Relaxed point defects in Tl3In5S8 (Cc)

Each is one defect in a periodic cell, named by the atoms that it adds and removes. Nearby atoms may have rearranged, and its site needn't be the most stable one. Unless it was free, the lattice is the bulk crystal's, which may come from another functional.

In in place of one S atom (In21S31Tl12, charge +1), loosely relaxed in r2SCAN:
64
Lattice="11.0072 0 -0.0423 0 11.0684 0 -3.0852 0 14.8925" pbc="T T T"
S 8.048 6.832 0.579
S 10.488 3.728 0.653
S 4.951 9.192 0.8
S 1.989 0.665 1.003
Tl 4.221 3.003 1.48
Tl 7.247 0.381 1.576
Tl 10.234 8.915 1.62
Tl 1.747 5.97 1.719
In 8.875 4.993 2.101
In 6.261 7.561 2.108
In 0.384 2.06 2.301
In 3.438 10.314 2.435
S 4.928 5.806 3.341
S 9.717 0.805 3.551
S 2.121 8.672 3.688
S 1.996 3.303 3.755
S -0.596 6.353 3.788
S 4.859 0.711 3.869
S 7.648 8.753 3.872
In 7.238 4.531 4.295
In 3.599 7.215 5.007
In 0.603 4.786 5.212
In 6.18 10.249 5.238
In 8.448 2.195 5.324
Tl -0.487 9.286 5.383
Tl 4.409 3.312 5.815
In 1.334 1.125 5.867
In 7.365 6.896 5.902
S 2.371 5.813 6.611
S 5.195 8.351 6.564
S -0.556 3.146 6.678
S 7.683 0.32 6.794
S 8.824 7.306 8.086
S 3.278 1.842 8.223
S 6.163 4.638 8.214
S 0.641 10.22 8.265
Tl 2.957 7.848 9.14
Tl 8.517 2.319 9.194
Tl 0.319 4.896 9.226
Tl 5.728 10.55 9.198
In 4.515 3.472 9.626
In -1.057 9.043 9.575
In 1.765 0.693 9.843
In 7.288 6.197 9.756
S 8.483 10.517 10.83
S 3.081 5.011 10.896
S 5.975 2.127 11.139
S 0.292 2.208 11.104
S 0.39 7.71 11.115
S 5.795 7.674 11.052
S 8.594 4.773 11.32
S 3.063 10.316 11.388
In 1.827 3.557 12.494
In 7.281 9.043 12.462
In 4.515 0.778 12.636
In -0.975 6.291 12.642
Tl 3.157 7.444 13.019
In 5.762 4.587 13.087
Tl -2.391 1.799 13.164
In 0.137 10.021 13.197
S 0.655 5.084 14.042
S 6.17 10.632 14.009
S 3.385 2.442 14.062
S -2.109 7.979 14.052

In in place of one S atom (In21S31Tl12, charge +3), relaxed in r2SCAN:
64
Lattice="11.0072 0 -0.0423 0 11.0684 0 -3.0852 0 14.8925" pbc="T T T"
S 10.303 3.538 0.534
S 4.808 9.074 0.735
S 7.74 6.314 0.881
In 10.521 1.153 1.009
S 2.045 0.997 1.24
Tl 4.696 3.422 1.592
Tl 6.817 0.371 1.671
Tl 1.843 6.054 1.729
Tl 9.922 8.38 1.766
In 6.072 7.511 2.232
In 8.876 4.611 2.295
In 3.213 10.082 2.31
S -0.671 0.556 3.472
S 4.687 5.951 3.532
S 7.325 3.199 3.559
S 1.761 8.63 3.618
S 7.418 9.073 3.65
In 1.704 1.914 3.693
S 4.431 0.673 3.769
S -0.646 5.964 3.782
In 8.842 1.911 4.98
In 0.829 4.378 4.967
In 3.313 7.373 5.074
In 5.918 10.354 5.211
Tl -1.013 9.054 5.602
Tl 4.848 3.6 5.733
In 7.085 6.653 5.87
In 1.498 1.027 6.508
S 2.333 5.615 6.495
S 7.618 0.463 6.557
S -0.536 2.98 6.598
S 4.869 8.591 6.576
S 8.825 7.633 8.237
S 3.446 1.824 8.293
S 6.253 4.826 8.306
S 0.812 10.345 8.395
Tl 8.489 2.51 9.007
Tl 0.312 5.188 9.054
Tl 3.152 7.972 9.26
Tl 5.933 10.59 9.258
In 4.584 3.607 9.664
In -0.996 9.205 9.733
In 7.377 6.427 9.87
In 1.991 0.765 10.031
S 3.072 5.178 10.777
S 0.437 2.401 10.994
S 8.624 10.774 10.989
S 6.078 2.287 11.188
S 5.922 7.938 11.2
S 0.552 8.002 11.277
S -2.254 4.975 11.386
S 3.234 10.426 11.63
In 1.904 3.754 12.451
In 7.505 9.231 12.588
In 4.649 1.027 12.743
In -0.855 6.505 12.696
Tl -1.859 2.224 12.89
In 5.809 4.695 13.15
Tl 3.299 7.367 13.118
In 0.339 10.23 13.209
S 0.751 5.227 14.05
S 3.485 2.728 14.06
S -1.995 8.114 14.21
S 6.207 10.737 14.251

In in place of one S atom (In21S31Tl12, charge -1), relaxed in r2SCAN:
64
Lattice="11.0072 0 -0.0423 0 11.0684 0 -3.0852 0 14.8925" pbc="T T T"
S 10.408 3.599 0.63
S 7.834 6.531 0.671
S 5.054 9.39 0.72
S 2.325 0.962 0.857
Tl 4.466 3.328 1.661
Tl 1.524 5.943 1.74
Tl 10.113 8.667 1.696
Tl 7.473 0.45 1.797
In 6.122 7.61 2.068
In 0.532 2.012 2.21
In 8.524 4.519 2.178
In 3.536 10.485 2.357
S 4.521 6.185 3.286
S 10.233 0.476 3.566
S 1.923 9.118 3.625
S 1.962 3.474 3.658
S 7.58 8.808 3.741
S 9.971 6.1 3.793
S 4.968 0.797 3.903
In 6.664 3.678 4.216
In 3.318 7.592 4.937
In 8.77 1.992 5.16
In 0.445 4.75 5.208
In 6.232 10.253 5.285
In 7.157 6.523 5.629
Tl -0.705 8.93 5.57
In 1.559 0.955 5.739
Tl 4.05 3.701 5.949
S 1.948 6.251 6.513
S 4.996 8.502 6.535
S -0.365 2.986 6.733
S 7.942 0.101 6.781
S 8.804 7.356 8.092
S 3.4 1.789 8.334
S 6.15 4.631 8.267
S 0.699 10.224 8.278
Tl 8.524 2.293 9.043
Tl 2.976 7.927 9.095
Tl 5.88 10.508 9.15
Tl 0.297 4.945 9.193
In -1.015 8.997 9.567
In 4.575 3.437 9.737
In 7.321 6.227 9.743
In 1.815 0.693 9.876
S 8.58 10.533 10.836
S 3.078 5.001 10.909
S 5.837 7.723 11.042
S 0.316 2.195 11.137
S 0.471 7.708 11.113
S 6.049 2.095 11.215
S 8.66 4.796 11.283
S 3.06 10.313 11.475
In 1.826 3.568 12.526
In 7.334 9.087 12.452
In -0.943 6.332 12.62
In 4.549 0.766 12.688
Tl 3.234 7.408 13.035
Tl -2.35 1.922 13.149
In 5.722 4.555 13.213
In 0.203 10.112 13.163
S -2.087 7.99 14.036
S 3.441 2.492 14.071
S 0.648 5.114 14.061
S 6.18 10.586 14.053

In in place of one S atom (In21S31Tl12, charge -3), relaxed in r2SCAN:
64
Lattice="11.0072 0 -0.0423 0 11.0684 0 -3.0852 0 14.8925" pbc="T T T"
S 10.523 3.699 0.615
S 7.857 6.635 0.705
S 4.869 9.218 0.755
S 2.101 0.72 0.891
Tl 4.328 3.12 1.649
Tl 9.917 8.924 1.709
Tl 1.74 6.085 1.774
Tl 7.382 0.69 1.898
In 0.482 2.031 2.227
In 6.09 7.576 2.161
In 8.751 4.743 2.251
In 3.338 10.266 2.397
S 4.497 6.129 3.375
S 10.145 0.512 3.552
In 6.752 3.375 3.567
S 1.769 8.824 3.625
S 1.987 3.334 3.762
S 7.524 8.758 3.825
S -0.775 6.252 3.926
S 4.577 0.543 4.065
In 8.656 2.057 5.128
In 3.326 7.543 5.06
In 0.558 4.709 5.271
In 6.124 10.157 5.318
In 7.696 5.899 5.466
Tl -0.836 9.04 5.603
Tl 4.535 3.637 5.677
In 1.61 0.973 5.752
S 2.111 6.057 6.642
S 4.825 8.587 6.706
S 7.8 0.189 6.763
S -0.488 3.037 6.756
S 8.92 7.355 8.095
S 6.196 4.672 8.228
S 3.379 1.85 8.259
S 0.746 10.207 8.307
Tl 8.519 2.317 9.083
Tl 0.24 5.045 9.146
Tl 2.98 7.944 9.096
Tl 5.831 10.583 9.141
In 4.568 3.502 9.644
In -0.976 9.006 9.611
In 7.355 6.285 9.688
In 1.844 0.732 9.837
S 8.602 10.582 10.844
S 3.086 5.044 10.867
S 5.859 7.761 11
S 0.323 2.222 11.096
S 6.024 2.177 11.183
S 0.523 7.814 11.246
S -2.336 4.847 11.302
S 3.082 10.366 11.463
In 7.343 9.134 12.433
In 1.822 3.618 12.468
In -0.944 6.37 12.629
In 4.566 0.82 12.672
Tl 3.247 7.433 13.018
Tl -2.334 1.953 13.145
In 0.199 10.113 13.19
In 5.682 4.572 13.285
S 3.43 2.544 14.021
S 0.675 5.155 14.017
S 6.21 10.658 14.013
S -2.138 7.989 14.05

In in place of one S atom (In21S31Tl12, charge +2, atomic moments summing to 0.6 μB), loosely relaxed in r2SCAN:
64
Lattice="11.0072 0 -0.0423 0 11.0684 0 -3.0852 0 14.8925" pbc="T T T"
S 7.991 6.717 0.638
S 10.476 3.667 0.674
S 4.981 9.178 0.801
S 1.999 0.623 0.964
Tl 7.199 0.391 1.529
Tl 4.237 2.983 1.452
Tl 10.205 8.903 1.568
Tl 1.786 5.944 1.671
In 8.969 4.971 2.11
In 6.272 7.591 2.163
In 0.446 2.016 2.297
In 3.427 10.276 2.409
S 4.992 5.791 3.369
S 9.754 0.744 3.498
S 2.126 8.609 3.662
S 4.801 0.713 3.84
S 2.017 3.3 3.75
S -0.694 6.318 3.847
S 7.661 8.77 3.933
In 7.265 4.648 4.458
In 3.626 7.203 5.015
In 8.582 2.165 5.204
In 0.635 4.774 5.204
In 6.141 10.29 5.215
Tl -0.401 9.267 5.378
Tl 4.434 3.307 5.823
In 1.391 1.114 5.912
In 7.344 7.011 6.009
S -0.579 3.161 6.647
S 2.397 5.789 6.604
S 5.166 8.407 6.584
S 7.547 0.517 6.735
S 8.834 7.307 8.115
S 3.252 1.866 8.207
S 6.149 4.665 8.214
S 0.626 10.232 8.263
Tl 2.948 7.838 9.148
Tl 8.489 2.338 9.175
Tl 0.321 4.894 9.246
Tl 5.706 10.559 9.215
In 4.499 3.486 9.619
In -1.057 9.061 9.596
In 1.755 0.7 9.841
In 7.28 6.199 9.779
S 8.477 10.527 10.843
S 3.074 5.017 10.913
S 5.96 2.14 11.129
S 0.283 2.206 11.111
S 0.388 7.698 11.112
S 5.781 7.68 11.053
S 8.589 4.765 11.325
S 3.082 10.315 11.35
In 1.816 3.556 12.5
In 7.273 9.04 12.462
In 4.509 0.776 12.625
In -0.987 6.292 12.641
In 5.748 4.575 13.047
Tl 3.141 7.446 13.024
Tl -2.372 1.788 13.118
In 0.143 10.007 13.177
S 0.647 5.095 14.046
S 6.143 10.613 14.011
S 3.381 2.436 14.059
S -2.114 7.979 14.055

In in place of one S atom (In21S31Tl12, charge -2, atomic moments summing to 0.4 μB), relaxed in r2SCAN:
64
Lattice="11.0072 0 -0.0423 0 11.0684 0 -3.0852 0 14.8925" pbc="T T T"
S 10.538 3.692 0.592
S 7.877 6.62 0.673
S 4.926 9.268 0.718
S 2.15 0.752 0.876
Tl 4.349 3.15 1.662
Tl 10.021 8.821 1.68
Tl 1.706 6.061 1.755
Tl 7.277 0.662 1.916
In 6.093 7.572 2.097
In 0.483 2.01 2.203
In 8.736 4.678 2.173
In 3.375 10.284 2.378
S 4.478 6.156 3.313
S 10.114 0.506 3.513
S 1.792 8.872 3.613
S 1.977 3.356 3.716
In 6.723 3.553 3.757
S 7.542 8.73 3.785
S 10.171 6.215 3.866
S 4.727 0.565 3.961
In 3.326 7.554 5.031
In 8.685 2.05 5.14
In 0.546 4.713 5.25
In 6.155 10.14 5.309
In 7.644 6.144 5.4
Tl -0.793 9.109 5.611
In 1.581 1.006 5.764
Tl 4.356 3.693 5.76
S 2.103 6.071 6.611
S 7.859 0.137 6.745
S -0.416 2.987 6.739
S 4.836 8.583 6.677
S 8.905 7.376 8.148
S 3.385 1.838 8.294
S 6.191 4.652 8.254
S 0.707 10.232 8.328
Tl 8.493 2.307 9.051
Tl 2.969 7.94 9.099
Tl 5.822 10.559 9.147
Tl 0.277 4.997 9.192
In -0.984 9.014 9.645
In 4.574 3.484 9.692
In 7.342 6.274 9.721
In 1.834 0.736 9.868
S 3.088 5.029 10.9
S 8.576 10.565 10.859
S 5.838 7.747 11.029
S 0.321 2.228 11.123
S 6.034 2.153 11.212
S 0.503 7.76 11.209
S 8.649 4.823 11.286
S 3.09 10.355 11.455
In 1.829 3.603 12.511
In 7.318 9.116 12.457
In -0.953 6.344 12.634
In 4.557 0.805 12.69
Tl 3.231 7.435 13.033
Tl -2.311 1.927 13.127
In 5.724 4.57 13.228
In 0.19 10.099 13.196
S 0.673 5.154 14.044
S -2.117 7.998 14.041
S 6.193 10.643 14.045
S 3.43 2.519 14.06

S in place of one Tl atom (In20S33Tl11, charge +1), loosely relaxed in r2SCAN:
64
Lattice="11.0072 0 -0.0423 0 11.0684 0 -3.0852 0 14.8925" pbc="T T T"
S 10.509 3.592 0.64
S 2.299 0.827 0.76
S 7.72 6.355 0.813
S 5.064 9.06 0.868
Tl 10.069 8.679 1.569
Tl 7.453 0.538 1.671
Tl 1.65 5.808 1.656
Tl 4.576 3.156 1.773
In 0.642 1.979 2.204
In 8.892 4.662 2.203
In 3.432 10.293 2.253
In 6.24 7.52 2.356
S 10.202 0.426 3.416
S 7.42 3.108 3.359
S 1.919 8.741 3.42
S 10.16 6.18 3.684
S 4.608 0.764 3.791
S 2.061 3.363 3.752
S 4.743 6.003 3.769
S 7.517 8.678 4.209
In 8.891 1.919 4.959
In 3.224 7.554 5.115
In 0.545 4.756 5.155
In 6.034 10.53 5.194
Tl -0.368 8.901 5.535
S 5.651 5.331 5.563
In 1.814 1.116 5.723
In 6.828 7.349 6.29
S -0.553 3.055 6.547
S 7.685 0.512 6.616
S 1.697 6.396 6.616
S 4.771 8.852 6.64
S 8.594 7.357 8.068
S 3.297 1.83 8.195
S 0.617 10.244 8.218
S 6.277 4.576 8.311
Tl 8.484 2.376 9.028
Tl 0.334 4.801 9.243
Tl 2.909 7.852 9.265
Tl 5.694 10.691 9.251
In -1.088 9.092 9.523
In 4.486 3.465 9.575
In 1.791 0.697 9.795
In 7.237 6.165 9.903
S 3.037 4.97 10.887
S 0.313 7.613 10.949
S 8.536 10.544 10.859
S 5.777 7.713 11.107
S 0.31 2.108 11.183
S 5.945 2.166 11.156
S 8.645 4.757 11.348
S 3.098 10.311 11.352
In 1.813 3.519 12.534
In 7.314 9.071 12.468
In 4.535 0.753 12.649
In -0.954 6.307 12.653
Tl -2.402 1.881 13.067
In 5.653 4.476 13.128
In 0.183 10.083 13.114
Tl 3.042 7.356 13.164
S 0.704 5.137 14.043
S 6.205 10.639 14.021
S 3.425 2.432 14.079
S -2.08 7.998 14.058

S in place of one Tl atom (In20S33Tl11, charge +3), loosely relaxed in r2SCAN:
64
Lattice="11.0072 0 -0.0423 0 11.0684 0 -3.0852 0 14.8925" pbc="T T T"
S 2.306 0.798 0.928
S 7.835 6.433 0.855
S 4.733 8.843 0.955
S -0.193 3.984 1.119
Tl 2.156 6.37 1.424
Tl 10.064 8.687 1.462
Tl 7.343 0.532 1.706
Tl 4.566 3.128 1.662
In 0.608 1.945 2.237
In 6.281 7.603 2.346
In 8.834 4.747 2.357
In 3.373 10.244 2.478
S 10.148 0.439 3.388
S 7.404 3.112 3.456
S 1.871 3.93 3.602
S 2.066 8.575 3.818
S 4.558 0.798 3.92
S 7.592 9.086 3.935
S 5.607 6.013 4.195
S 9.546 6.352 4.291
In 8.861 1.879 5.009
In 3.727 7.363 5.117
S 3.102 3.769 5.322
In 0.132 4.836 5.311
In 5.994 10.527 5.315
Tl -0.411 9.331 5.511
In 7.323 7.253 5.745
In 1.852 1.064 6.029
S 2.46 5.451 6.373
S -0.503 2.925 6.621
S 7.735 0.463 6.682
S 5.176 8.593 6.721
S 8.758 7.26 7.898
S 6.049 4.706 8.088
S 0.674 10.236 8.237
S 3.322 1.74 8.305
Tl 8.317 2.443 8.971
Tl 0.331 4.752 9.329
Tl 5.72 10.652 9.263
Tl 3.078 7.829 9.368
In -1.092 9.039 9.441
In 4.519 3.488 9.567
In 7.207 6.199 9.642
In 1.782 0.647 9.899
S 8.56 10.533 10.795
S 0.346 7.66 10.946
S 3.144 4.98 10.981
S 5.793 7.664 11.036
S 8.608 4.788 11.148
S 0.3 2.173 11.156
S 5.95 2.175 11.171
S 3.074 10.266 11.451
In 7.285 9.087 12.384
In 1.847 3.507 12.535
In -1.006 6.29 12.52
In 4.531 0.762 12.674
Tl -2.364 1.95 12.992
In 5.697 4.589 13.05
In 0.087 10.046 13.038
Tl 2.961 7.372 13.228
S 0.63 5.117 13.966
S -2.114 7.971 13.956
S 6.217 10.616 14.018
S 3.424 2.447 14.119

S in place of one Tl atom (In20S33Tl11, charge -1), relaxed in r2SCAN:
64
Lattice="11.0072 0 -0.0423 0 11.0684 0 -3.0852 0 14.8925" pbc="T T T"
S 2.235 0.976 0.838
S 9.875 3.264 0.81
S 4.805 9.009 0.802
S 7.446 6.212 0.908
Tl 4.552 3.206 1.568
Tl 7.56 0.66 1.734
Tl 10.07 8.755 1.719
Tl 1.983 6.28 1.791
In 0.539 2.114 2.262
In 3.453 10.45 2.294
In 8.824 4.841 2.377
In 6.138 7.653 2.375
S 2.073 3.6 3.481
S 1.907 8.97 3.517
S 10.121 0.6 3.553
S -0.637 6.248 3.665
S 7.644 9.082 3.659
S 4.816 0.798 3.805
S 4.713 6.194 3.88
S 7.372 3.534 4.088
In 0.811 4.849 5.211
In 3.254 7.806 5.221
In 6.187 10.356 5.201
In 9.042 1.993 5.279
In 5.696 4.623 5.652
Tl -0.678 8.903 5.66
In 2.433 1.328 5.788
S 3.582 3.862 6.54
S 1.485 6.796 6.589
S 7.666 0.558 6.714
S -0.343 3.234 6.681
S 4.902 8.846 6.671
S 6.576 4.534 8.087
S 8.853 7.523 8.142
S 0.631 10.246 8.286
S 3.688 1.111 8.451
In 4.436 3.405 9.001
Tl 0.231 5.191 9.122
Tl 8.705 2.235 9.23
Tl 3.016 8.045 9.184
Tl 6.077 10.445 9.158
In 7.414 6.31 9.683
In -0.939 9.016 9.672
In 1.829 0.552 9.926
S 3.191 4.915 10.569
S 5.974 2.27 11.016
S 5.84 7.677 11.008
S 0.346 2.147 11.06
S -2.287 10.524 11.09
S 8.647 4.801 11.232
S 0.517 7.705 11.228
S 3.002 10.229 11.644
In 1.914 3.58 12.277
In 4.609 0.814 12.5
In 7.317 9.029 12.471
In -0.957 6.284 12.643
In 5.556 4.505 12.834
Tl -2.557 1.895 13.127
Tl 3.173 7.292 13.096
In 0.249 10.124 13.198
S 3.451 2.511 13.886
S 0.752 5.052 13.906
S 6.19 10.648 13.967
S -2.202 7.845 14.082

S in place of one Tl atom (In20S33Tl11, charge -3), loosely relaxed in r2SCAN:
64
Lattice="11.0072 0 -0.0423 0 11.0684 0 -3.0852 0 14.8925" pbc="T T T"
S 7.545 6.211 0.716
S 2.108 0.697 0.773
S 10.196 3.42 0.8
S 4.767 9.063 0.836
Tl 1.886 6.148 1.774
Tl 9.434 9.645 1.906
Tl 5.398 2.567 2.027
In 0.702 2.066 2.243
In 5.991 7.405 2.196
In 8.883 4.891 2.312
In 3.228 10.268 2.384
S 7.407 0.577 2.739
S 4.527 5.978 3.556
S 1.781 8.705 3.617
S 2.071 3.538 3.666
S -0.668 6.356 3.694
S -0.287 0.543 3.92
S 7.478 8.399 3.921
S 7.389 3.894 3.997
S 4.153 0.612 4.184
In 8.663 1.826 4.642
In 6.213 10.408 4.76
In 3.358 7.545 5.108
In 0.501 4.782 5.156
Tl 4.528 3.56 5.644
Tl -0.855 9 5.615
In 7.094 6.379 5.814
In 1.611 1.235 5.902
S 7.643 0.458 6.488
S -0.791 3.193 6.482
S 4.949 8.757 6.512
S 2.111 5.996 6.627
S 8.94 7.428 8.162
S 0.732 10.254 8.215
S 3.458 1.945 8.344
S 6.151 4.695 8.285
Tl 8.469 2.366 8.841
Tl 5.783 10.639 8.916
Tl 3.131 7.909 8.979
Tl 0.261 4.988 9.079
In -0.876 9.042 9.641
In 7.387 6.276 9.724
In 1.862 0.734 9.794
In 4.607 3.545 9.798
S 8.642 10.593 10.794
S 3.09 5.09 10.948
S 0.331 2.213 11.032
S 5.854 7.748 10.962
S 0.585 7.696 11.142
S 6.125 2.187 11.21
S -2.283 4.804 11.248
S 3.187 10.321 11.272
In 7.359 9.115 12.345
In 1.807 3.574 12.472
In 4.601 0.77 12.571
In -0.896 6.312 12.592
Tl -2.306 1.867 13.024
Tl 3.139 7.457 13.042
In 5.635 4.453 13.284
In 0.103 9.981 13.31
S 3.451 2.458 13.925
S -2.084 7.994 13.939
S 6.247 10.641 13.897
S 0.65 5.074 14.027

S in place of one Tl atom (In20S33Tl11, charge -5), loosely relaxed in r2SCAN:
64
Lattice="11.0072 0 -0.0423 0 11.0684 0 -3.0852 0 14.8925" pbc="T T T"
S 4.346 8.736 0.083
S 2.378 0.741 0.932
S 10.174 3.469 0.851
S 7.45 6.627 1.004
Tl 2.108 6.274 1.749
Tl 5.312 2.597 2.039
Tl 9.412 9.54 1.968
In 0.798 2.079 2.231
In 8.828 5.052 2.301
In 3.752 10.077 2.345
In 5.865 8.015 2.492
S 7.358 0.547 2.689
S 1.869 8.838 3.5
S -0.563 6.403 3.618
S 2.099 3.582 3.71
S 4.644 6.075 3.67
S -0.322 0.603 3.894
S 7.424 3.931 3.977
S 4.17 0.751 4.239
S 7.736 8.555 4.323
In 8.635 1.857 4.572
In 6.219 10.514 4.798
In 0.495 4.814 5.145
In 3.286 7.598 5.072
Tl 4.642 3.53 5.607
Tl -0.563 8.81 5.577
In 1.626 1.204 5.853
In 6.819 6.517 5.863
S 7.524 0.721 6.52
S -0.772 3.247 6.493
S 4.835 8.848 6.52
S 1.961 6.175 6.632
S 8.96 7.347 8.109
S 0.699 10.261 8.247
S 6.23 4.526 8.321
S 3.523 1.869 8.366
Tl 5.702 10.599 8.834
Tl 8.495 2.344 8.865
Tl 0.233 4.927 9.027
Tl 3.057 7.875 9.047
In -0.951 9.019 9.594
In 7.428 6.196 9.681
In 1.889 0.691 9.801
In 4.652 3.462 9.848
S 8.399 10.514 10.583
S 5.804 7.632 10.828
S 0.346 2.224 10.945
S 3.073 5.022 10.87
S -2.255 4.767 11.239
S 0.508 7.769 11.18
S 3.183 10.292 11.305
S 6.148 2.265 11.416
In 7.248 9.024 12.233
In 1.813 3.545 12.423
In 4.603 0.731 12.609
In -0.9 6.279 12.601
Tl -1.889 1.409 13.05
Tl 3.159 7.381 13.226
In -0.07 9.89 13.194
In 5.636 4.394 13.401
S 3.38 2.396 13.95
S -2.254 7.897 13.865
S 6.147 10.448 13.896
S 0.614 4.972 14.003

S in place of one Tl atom (In20S33Tl11, charge +2, atomic moments summing to 0.7 μB), loosely relaxed in r2SCAN:
64
Lattice="11.0072 0 -0.0423 0 11.0684 0 -3.0852 0 14.8925" pbc="T T T"
S 10.5 3.546 0.709
S 2.325 0.879 0.784
S 7.708 6.352 0.826
S 5.162 9.241 0.914
Tl 7.553 0.405 1.554
Tl 1.675 5.828 1.566
Tl 10.07 8.656 1.595
Tl 4.619 3.1 1.849
In 8.828 4.618 2.208
In 0.722 2.037 2.253
In 6.26 7.59 2.349
In 3.384 10.295 2.275
S 7.457 2.951 3.349
S 1.915 8.626 3.335
S 4.783 6.037 3.731
S 10.051 6.182 3.69
S -0.399 0.49 3.834
S 2.087 3.404 3.925
S 4.253 0.763 4.04
S 7.477 8.812 4.198
In 8.903 1.88 5.028
In 3.243 7.55 5.093
In 0.492 4.875 5.175
In 5.926 10.602 5.242
S 5.755 5.351 5.474
Tl -0.364 8.773 5.571
In 1.641 1.469 5.744
In 6.851 7.4 6.239
S -0.499 3.083 6.576
S 1.702 6.449 6.629
S 7.63 0.529 6.651
S 4.766 8.816 6.651
S 8.602 7.351 8.033
S 3.222 1.839 8.058
S 0.53 10.341 8.116
S 6.3 4.539 8.266
Tl 8.481 2.321 9.108
Tl 0.338 4.805 9.287
Tl 2.969 7.784 9.293
Tl 5.752 10.573 9.269
In 4.465 3.451 9.473
In -1.089 9.096 9.46
In 1.767 0.703 9.72
In 7.247 6.133 9.858
S 3.092 4.922 10.918
S 0.329 7.674 10.942
S 8.548 10.499 10.874
S 5.896 2.131 11.066
S 5.784 7.658 11.098
S 0.318 2.092 11.175
S -2.327 4.751 11.347
S 3.073 10.306 11.264
In 7.323 9.003 12.468
In 4.511 0.729 12.587
In 1.825 3.476 12.552
In -0.935 6.313 12.617
In 5.616 4.473 13.04
In 0.208 10.141 12.998
Tl -2.463 1.862 13.105
Tl 2.998 7.374 13.189
S 0.73 5.148 14.017
S 6.184 10.61 13.964
S 3.431 2.364 14.095
S -2.095 7.936 14.085

S in place of one Tl atom (In20S33Tl11, charge -2, atomic moments summing to 0.6 μB), loosely relaxed in r2SCAN:
64
Lattice="11.0072 0 -0.0423 0 11.0684 0 -3.0852 0 14.8925" pbc="T T T"
S 10.142 3.489 0.688
S 4.919 9.157 0.749
S 2.289 1.005 0.796
S 7.589 6.333 0.907
Tl 4.594 3.239 1.714
Tl 9.991 8.64 1.694
Tl 7.464 0.624 1.784
Tl 1.815 6.136 1.774
In 0.561 2.104 2.2
In 6.089 7.646 2.328
In 3.436 10.451 2.264
In 8.866 4.804 2.363
S 10.137 0.584 3.462
S 2.074 3.555 3.509
S 1.831 9.031 3.451
S 4.494 6.215 3.602
S 7.608 9.023 3.691
S 4.793 0.774 3.803
S 7.368 3.421 3.815
S -0.657 6.215 3.757
In 9.007 2.04 5.126
In 3.199 7.827 5.091
In 6.168 10.35 5.201
In 0.869 4.818 5.277
Tl -0.788 8.933 5.645
In 5.786 4.98 5.709
In 2.45 1.388 5.832
S 3.626 3.907 6.539
S 7.719 0.555 6.637
S 1.476 6.853 6.569
S 4.863 8.797 6.598
S -0.436 3.225 6.655
S 8.803 7.488 8.213
S 6.588 4.455 8.328
S 0.65 10.216 8.311
S 3.73 1.118 8.489
In 4.378 3.447 8.998
Tl 0.192 5.164 9.127
Tl 2.99 8.013 9.114
Tl 6.088 10.385 9.124
Tl 8.615 2.266 9.159
In -0.948 9.001 9.695
In 7.409 6.26 9.822
In 1.856 0.525 9.95
S 3.128 4.899 10.59
S 8.697 10.519 11.033
S 0.37 2.137 11.053
S 5.954 2.247 11.101
S 5.841 7.688 11.078
S 0.536 7.695 11.219
S -2.279 4.783 11.372
S 3.034 10.205 11.663
In 1.907 3.551 12.33
In 7.339 9.043 12.508
In 4.624 0.778 12.567
In -0.892 6.298 12.701
In 5.54 4.43 12.916
Tl -2.523 1.893 13.061
Tl 3.205 7.248 13.089
In 0.282 10.139 13.225
S 3.438 2.476 13.944
S 0.815 5.068 13.967
S 6.203 10.627 14.032
S -2.146 7.881 14.099

S in place of one Tl atom (In20S33Tl11, charge -4, atomic moments summing to 0.6 μB), relaxed in r2SCAN:
64
Lattice="11.0072 0 -0.0423 0 11.0684 0 -3.0852 0 14.8925" pbc="T T T"
S 4.656 9.063 0.466
S 2.085 0.754 0.754
S 10.189 3.365 0.832
S 7.477 6.196 0.763
Tl 2.067 6.022 1.809
Tl 9.49 9.554 1.919
Tl 5.444 2.555 2.003
In 3.31 10.217 2.194
In 0.705 2.042 2.31
In 8.885 4.897 2.292
In 5.967 7.595 2.317
S 7.464 0.548 2.673
S 1.868 8.671 3.453
S -0.54 6.288 3.586
S 2.132 3.454 3.752
S 4.644 5.884 3.755
S -0.293 0.478 3.954
S 4.182 0.539 4.029
S 7.481 3.878 4.023
S 7.747 8.434 4.108
In 8.691 1.798 4.619
In 6.275 10.391 4.656
In 3.365 7.539 5.065
In 0.537 4.741 5.165
Tl 4.871 3.261 5.644
Tl -0.539 8.669 5.603
In 1.676 1.119 5.875
In 6.936 6.494 5.881
S 7.357 0.727 6.453
S -0.694 3.124 6.503
S 4.925 8.793 6.47
S 1.841 6.289 6.612
S 8.893 7.438 8.187
S 6.098 4.717 8.326
S 0.669 10.301 8.258
S 3.338 2.051 8.361
Tl 8.461 2.413 8.821
Tl 5.732 10.663 8.917
Tl 3.105 7.947 8.997
Tl 0.265 4.981 9.095
In -0.93 9.061 9.661
In 1.81 0.772 9.814
In 4.569 3.565 9.843
In 7.362 6.284 9.753
S 8.481 10.592 10.698
S 3.082 5.131 10.998
S 5.812 7.728 11.004
S 6.103 2.137 11.144
S 0.298 2.274 11.05
S 0.553 7.733 11.159
S -2.29 4.824 11.268
S 3.129 10.348 11.289
In 7.327 9.118 12.353
In 1.791 3.604 12.489
In 4.592 0.774 12.558
In -0.909 6.339 12.617
Tl -2.304 1.816 12.999
Tl 3.125 7.534 13.103
In 0.067 10.08 13.273
In 5.596 4.527 13.416
S 3.444 2.463 13.924
S 6.188 10.616 13.913
S 0.617 5.071 14.047
S -2.12 8.009 13.955
